Relaxed structures from a DFT study of an interstitial N2 molecule in amorphous Ga-Zn oxide (Ga:Zn = 2:1)

They can include metastable forms and reference structures, such as a clean host or a free molecule. Learned potentials proposed many of the starting structures, and made any amorphous part.

A periodic cell (Ga48N2O96Zn24), relaxed in r2SCAN:
170
Lattice="12.835 0 0 0 12.835 0 0 0 12.835" pbc="T T T"
O 1.166 0.003 0.022
Ga 5.007 2.204 0.048
Ga 9.172 8.031 0.066
O 1.431 9.993 0.238
Ga 10.938 3.207 0.281
O 9.258 3.712 0.42
O 3.763 8.274 0.403
O 6.743 2.549 0.507
O 9.019 0.336 0.621
O 9.392 9.853 0.64
O 11.603 12.129 0.555
O 3.011 5.455 0.674
Ga 1.921 1.46 0.762
O 10.858 7.242 0.834
O 5.672 5.973 0.869
Ga 3.275 9.974 0.87
O 0.724 7.046 1.016
Ga 0.291 11.196 1.135
O 3.65 1.763 1.195
Ga 7.597 1.175 1.516
Ga 4.109 6.853 1.502
O 8.547 7.048 1.551
O 6.231 12.821 1.603
O 12.056 9.796 1.906
Zn 10.651 0.406 1.981
O 11.15 2.494 1.998
Zn 1.63 5.559 1.974
Ga 6.895 6.627 2.071
Ga 0.103 8.227 2.274
Ga 10.265 10.038 2.277
O 1.103 1.703 2.46
Ga 10.161 6.923 2.6
O 5.56 7.843 2.581
O 3.675 10.579 2.582
O 0.075 4.764 2.679
O 1.087 11.652 2.778
O 8.176 2.184 2.912
Ga 12.688 2.991 2.931
O 5.018 3.851 2.869
O 9.863 11.681 2.947
Zn 5.062 12.054 2.95
Zn 3.765 2.345 3.06
Zn 9.626 3.438 3.073
O 3.177 6.348 3.106
O 1.583 8.682 3.287
Zn 6.802 3.51 3.372
O 11.877 7.297 3.446
O 9.627 8.681 3.363
O 10.254 5.268 3.527
O 7.29 5.463 3.46
Ga 0.591 0.326 3.693
Ga 2.175 10.376 3.682
O 11.61 0.604 3.892
O 4.514 0.809 3.899
Ga 4.104 4.957 3.983
Ga 5.684 9.031 3.958
O 6.181 10.805 4.017
O 2.76 3.658 4.166
Ga 12.151 5.682 4.297
Zn 2.082 7.307 4.543
Ga 10.199 12.048 4.729
O 12.629 3.106 4.788
O 7.107 8.087 4.865
Ga 8.752 8.969 4.959
Ga 6.804 6.22 5.059
O 6.673 2.817 5.224
O 9.671 3.109 5.152
O 1.018 5.687 5.155
O 4.358 9.028 5.208
O 1.367 0.577 5.308
Ga 5.452 1.4 5.347
Ga 1.397 3.84 5.347
O 5.01 5.89 5.317
O 8.709 10.8 5.318
Zn 9.674 5 5.527
O 2.176 10.638 5.452
Zn 11.25 1.907 5.575
Ga 6.991 11.376 5.593
O 11.514 11.298 5.736
O 9.535 0.619 5.832
Ga 8.246 2.054 5.853
O 6.859 0.345 5.992
O 11.319 5.821 6.033
Ga 2.897 0.697 6.327
O 7.988 5.56 6.29
Ga 3.974 10.532 6.265
O 4.284 12.344 6.323
O 4.083 2.14 6.383
O 2.502 7.377 6.428
Zn 4.422 7.497 6.412
O 9.594 8.437 6.455
O 12.62 8.581 6.638
Zn 0.173 12.327 6.552
Zn 11.06 9.731 6.742
Zn 1.5 9.315 6.911
O 6.022 10.602 7.039
O 1.859 3.932 7.114
O 11.917 1.018 7.263
Ga 1.949 5.816 7.305
Ga 11.998 6.999 7.279
Zn 10.007 0.008 7.615
O 8.12 2.889 7.678
Zn 9.007 7.351 7.848
O 3.099 10.089 7.845
Ga 7.474 4.674 7.864
O 5.539 7.511 7.949
Zn 5.788 12.461 7.864
O 1.995 0.529 7.952
Zn 4.737 3.001 7.982
O 0.539 11.064 8.04
O 5.692 4.617 8.303
O 0.501 6.287 8.37
Zn 1.874 2.515 8.547
Zn 6.039 9.286 8.484
O 10.456 11.001 8.463
O 10.83 7.563 8.605
O 8.013 12.568 8.569
Ga 2.334 11.617 8.675
O 5.967 1.46 8.758
O 3.029 6.02 8.818
N 10.703 4.43 8.937
O 8.156 6.061 8.892
Ga 7.863 1.588 9.038
Ga 4.85 6.14 8.97
Ga 11.892 1.416 9.06
O 10.067 1.316 9.186
O 4.219 12.229 9.292
Ga 12.103 11.068 9.365
O 3.525 2.545 9.494
O 7.79 9.672 9.528
Ga 8.835 11.175 9.485
O 0.213 2.712 9.63
Ga 4.534 1.105 9.955
N 10.333 4.39 9.965
Ga 1.456 6.524 10.001
O 12.342 12.732 10.191
Ga 11.33 7.958 10.291
O 5.204 9.377 10.392
O 2.049 11.007 10.418
O 12.294 9.616 10.528
Zn 8.165 6.577 10.722
O 2.185 8.097 10.671
Zn 4.008 10.927 10.727
O 8.116 2.025 10.832
O 4.939 6.415 10.794
O 1.651 4.891 10.883
O 12.608 6.874 11.032
Zn 9.721 0.957 11.126
O 9.624 11.811 11.05
Ga 0.352 3.586 11.228
O 9.809 7.609 11.202
Ga 6.884 9.455 11.186
Ga 1.244 9.572 11.218
Zn 4.034 8.042 11.314
O 7.343 4.903 11.423
O 5.062 0.85 11.667
O 11.431 1.867 11.904
O 4.603 3.767 11.942
Ga 12.386 0.26 12.009
Ga 5.685 5.303 12.02
O 7.424 7.941 12.022
Ga 7.932 3.326 12.106
Ga 2.858 4.302 12.145
O 7.157 11.025 12.1
O 1.617 2.882 12.45
O 12.089 4.501 12.454
O 4.151 11.075 12.604
Ga 8.856 11.454 12.693
Zn 5.7 12.134 12.739
Ga 12.229 6.387 12.773

A periodic cell (Ga48N2O96Zn24), relaxed in HSE06:
170
Lattice="12.835 0 0 0 12.835 0 0 0 12.835" pbc="T T T"
O 1.17 0.017 0.022
Ga 5.003 2.205 0.043
Ga 9.17 8.038 0.061
O 1.428 10.005 0.23
Ga 10.942 3.201 0.275
O 9.267 3.708 0.384
O 3.76 8.282 0.415
O 6.744 2.535 0.484
O 9.393 9.856 0.64
O 11.616 12.133 0.557
O 9.009 0.32 0.65
O 3.008 5.469 0.68
Ga 1.922 1.467 0.765
O 10.84 7.221 0.826
O 5.669 5.986 0.872
Ga 3.271 9.984 0.864
O 0.701 7.039 1.018
Ga 0.284 11.188 1.137
O 3.646 1.782 1.193
Ga 7.589 1.177 1.515
Ga 4.109 6.862 1.507
O 8.538 7.068 1.551
O 6.219 12.832 1.605
O 12.046 9.786 1.891
Zn 10.649 0.393 1.984
O 11.155 2.505 1.996
Zn 1.626 5.575 1.983
Ga 6.892 6.636 2.071
Ga 0.093 8.226 2.271
Ga 10.261 10.031 2.277
O 1.101 1.701 2.46
Ga 10.148 6.922 2.591
O 5.563 7.85 2.585
O 3.648 10.595 2.572
O 0.076 4.757 2.684
O 1.061 11.645 2.782
O 8.17 2.205 2.89
Ga 12.69 2.989 2.934
O 5.021 3.857 2.878
O 9.877 11.668 2.96
Zn 5.059 12.057 2.958
Zn 3.771 2.354 3.062
Zn 9.64 3.428 3.08
O 3.186 6.352 3.108
O 1.565 8.678 3.289
Zn 6.803 3.521 3.378
O 11.858 7.301 3.43
O 9.623 8.68 3.365
O 10.251 5.273 3.528
O 7.292 5.473 3.454
Ga 0.585 0.328 3.69
Ga 2.157 10.372 3.669
O 11.61 0.608 3.89
O 4.516 0.818 3.905
Ga 4.109 4.965 3.984
Ga 5.692 9.026 3.967
O 6.169 10.8 4.024
O 2.772 3.671 4.184
Ga 12.137 5.696 4.283
Zn 2.077 7.303 4.545
Ga 10.181 12.043 4.739
O 12.654 3.086 4.788
O 7.116 8.083 4.863
Ga 8.754 8.972 4.959
O 0.995 5.698 5.125
Ga 6.817 6.22 5.054
O 6.687 2.798 5.218
O 9.679 3.103 5.157
O 4.376 9.02 5.221
O 1.375 0.536 5.299
Ga 5.458 1.399 5.347
Ga 1.394 3.873 5.339
O 5.028 5.888 5.31
O 8.691 10.799 5.309
O 2.182 10.603 5.438
Zn 9.684 4.994 5.53
Zn 11.259 1.902 5.574
Ga 6.977 11.37 5.599
O 11.497 11.3 5.741
O 9.524 0.617 5.834
Ga 8.254 2.058 5.861
O 6.842 0.333 6.001
O 11.321 5.831 6.029
Ga 2.897 0.689 6.319
O 7.99 5.549 6.286
Ga 3.962 10.52 6.259
O 4.27 12.326 6.31
O 4.092 2.12 6.393
O 2.515 7.343 6.427
Zn 4.434 7.483 6.412
O 9.587 8.449 6.458
O 12.624 8.577 6.648
Zn 0.161 12.327 6.552
Zn 11.065 9.726 6.74
Zn 1.499 9.319 6.909
O 6.019 10.604 7.047
O 1.864 3.949 7.104
O 11.921 1.019 7.267
Ga 1.974 5.813 7.339
Ga 12.016 6.992 7.28
Zn 10.006 0.02 7.625
O 8.106 2.887 7.68
O 3.09 10.096 7.84
Zn 5.75 12.464 7.845
O 1.999 0.529 7.942
Ga 7.475 4.678 7.863
Zn 9.031 7.346 7.854
Zn 4.748 2.995 7.989
O 5.534 7.512 7.964
O 0.534 11.072 8.042
O 5.696 4.622 8.302
O 0.517 6.293 8.378
Zn 1.88 2.517 8.539
Zn 6.036 9.288 8.493
O 10.459 11.005 8.48
O 10.848 7.554 8.605
O 8.042 12.584 8.572
Ga 2.327 11.62 8.669
O 5.96 1.445 8.764
O 3.039 6.022 8.845
N 10.733 4.397 8.854
O 8.167 6.053 8.889
Ga 7.845 1.585 9.035
Ga 4.86 6.14 8.984
Ga 11.909 1.409 9.064
O 10.093 1.331 9.184
O 4.204 12.234 9.291
Ga 12.106 11.068 9.369
O 3.529 2.539 9.488
O 7.783 9.696 9.539
Ga 8.839 11.185 9.49
O 0.228 2.701 9.641
N 10.384 4.41 9.884
Ga 4.526 1.1 9.956
Ga 1.457 6.527 10.018
O 12.342 12.726 10.199
Ga 11.333 7.957 10.291
O 5.204 9.378 10.402
O 2.042 10.999 10.407
O 12.298 9.611 10.521
Zn 8.174 6.564 10.726
O 2.182 8.097 10.685
Zn 3.998 10.924 10.718
O 8.123 2.029 10.816
O 4.948 6.415 10.803
O 1.654 4.897 10.896
O 12.606 6.877 11.038
Zn 9.73 0.961 11.102
O 9.606 11.82 11.061
Ga 0.363 3.589 11.23
O 9.815 7.613 11.201
Ga 6.882 9.463 11.19
Ga 1.241 9.574 11.216
Zn 4.036 8.037 11.325
O 7.335 4.9 11.432
O 5.049 0.853 11.666
O 11.432 1.856 11.911
Ga 12.395 0.262 12.012
O 4.593 3.775 11.958
Ga 5.682 5.303 12.031
O 7.436 7.949 12.011
Ga 7.931 3.32 12.093
O 7.152 11.02 12.119
Ga 2.853 4.31 12.164
O 12.087 4.495 12.444
O 1.615 2.893 12.46
O 4.148 11.071 12.595
Ga 8.846 11.456 12.701
Zn 5.692 12.134 12.745
Ga 12.216 6.379 12.771
